Relaxed structures: GaN/AlN on Al0.3125Ga0.6875N(10−10)

Each layer is strained to the substrate's lattice, and an alloy is one quasirandom cell.

A superlattice of the two layers (Al8Ga8N16), relaxed in r2SCAN:
32
Lattice="5.115 0 0 0 3.157 0 0 0 21.7053" pbc="T T T"
N 0.671 1.578 0.89
Ga 3.835 1.578 0.917
Ga 1.276 0 1.842
N 3.22 0 1.857
N 0.661 0 3.684
Ga 3.837 0 3.696
Ga 1.279 1.579 4.622
N 3.218 1.579 4.633
N 0.66 1.579 6.462
Ga 3.836 1.579 6.473
Ga 1.279 0 7.399
N 3.218 0 7.411
N 0.662 0 9.238
Ga 3.833 0 9.252
Ga 1.278 1.579 10.178
N 3.228 1.579 10.205
N 0.624 1.579 12.023
Al 3.823 1.579 11.989
N 3.189 0 12.847
Al 1.265 0 12.866
Al 3.819 0 14.635
N 0.635 0 14.652
Al 1.262 1.579 15.514
N 3.193 1.578 15.499
N 0.635 1.579 17.301
Al 3.82 1.578 17.286
N 3.192 0 18.148
Al 1.262 0 18.165
Al 3.822 0 19.934
N 0.631 0 19.953
Al 1.265 1.579 20.811
N 3.181 1.578 20.777
